Relaxed crystal structures

LaReO4(SO4) (I-4m2), relaxed in r2SCAN:
{"group": "I-4m2", "cell": {"a": 7.728, "c": 6.2}, "sites": [["La", "2a", 0, 0, 0], ["Re", "2c", 0, 0.5, 0.25], ["S", "2b", 0, 0, 0.5], ["O", "8i", 0.1538, 0, 0.3565], ["O", "8i", 0.317, 0, 0.9093]]}

LaTa3WO12 (Pm), relaxed in r2SCAN:
{"group": "Pm", "cell": {"a": 5.5, "b": 5.519, "c": 7.868, "beta": 90.52}, "sites": [["La", "1a", 0, 0, 0], ["W", "1a", 0.5075, 0, 0.2568], ["Ta", "1a", 0.486, 0, 0.7399], ["Ta", "1b", 0.0131, 0.5, 0.2652], ["Ta", "1b", -0.019, 0.5, 0.7483], ["O", "1a", 0.4612, 0, 0.0206], ["O", "1a", 0.5006, 0, 0.503], ["O", "1b", -0.0027, 0.5, 0.0184], ["O", "1b", 0.9577, 0.5, 0.5112], ["O", "2c", 0.7374, 0.2394, 0.2456], ["O", "2c", 0.2329, 0.2358, 0.2634], ["O", "2c", 0.7402, 0.2394, 0.789], ["O", "2c", 0.2256, 0.2407, 0.7714]]}

LaYSi2O7 (C2), relaxed in r2SCAN:
{"group": "C2", "cell": {"a": 7.1, "b": 9.162, "c": 4.733, "beta": 100.82}, "sites": [["La", "2a", 0, 0.305, 0], ["Y", "2a", 0, 0.7002, 0], ["Si", "4c", 0.2131, 0.0135, 0.4191], ["O", "2b", 0, 1.0488, 0.5], ["O", "4c", 0.3687, 0.0091, 0.7166], ["O", "4c", 0.2545, 0.1525, 0.2243], ["O", "4c", 0.2119, 0.8625, 0.2375]]}

La2(SO4)3 (C222), relaxed in r2SCAN:
{"group": "C222", "cell": {"a": 7.247, "b": 12.117, "c": 6.464}, "sites": [["La", "4k", 0.25, 0.25, 0.3139], ["S", "2c", 0.5, 0, 0.5], ["S", "4k", 0.25, 0.25, 0.8288], ["O", "8l", 0.3796, 0.0704, 0.3712], ["O", "8l", 0.0947, 0.2219, 0.684], ["O", "8l", 0.2934, 0.1557, 0.9619]]}

La2Cr3O12 (C222), relaxed in r2SCAN:
{"group": "C222", "cell": {"a": 7.431, "b": 12.769, "c": 6.636}, "sites": [["La", "4k", 0.25, 0.25, 0.3326], ["Cr", "2c", 0.5, 0, 0.5], ["Cr", "4k", 0.25, 0.25, 0.8407], ["O", "8l", 0.3693, 0.0755, 0.3646], ["O", "8l", 0.0798, 0.2224, 0.6845], ["O", "8l", 0.2917, 0.1545, 0.9916]]}

LaVO4 (P6222), relaxed in r2SCAN:
{"group": "P6_222", "cell": {"a": 7.429, "c": 6.732}, "sites": [["La", "3c", 0.5, 0, 0], ["V", "3d", 0.5, 0, 0.5], ["O", "12k", 0.4448, 0.1448, 0.342]]}

LaNb3WO12 (Pm), relaxed in r2SCAN:
{"group": "Pm", "cell": {"a": 5.502, "b": 5.517, "c": 7.925, "beta": 90.73}, "sites": [["La", "1a", 0, 0, 0], ["W", "1a", 0.5127, 0, 0.2586], ["Nb", "1a", 0.4867, 0, 0.7396], ["Nb", "1b", 0.0226, 0.5, 0.2648], ["Nb", "1b", 0.9798, 0.5, 0.7448], ["O", "1a", 0.4541, 0, 0.0283], ["O", "1a", 0.5037, 0, 0.5086], ["O", "1b", 1.0011, 0.5, 0.0266], ["O", "1b", 0.9498, 0.5, 0.5158], ["O", "2c", 0.7372, 0.2394, 0.2494], ["O", "2c", 0.2339, 0.2353, 0.273], ["O", "2c", 0.7371, 0.2397, 0.7967], ["O", "2c", 0.2219, 0.2402, 0.7751]]}
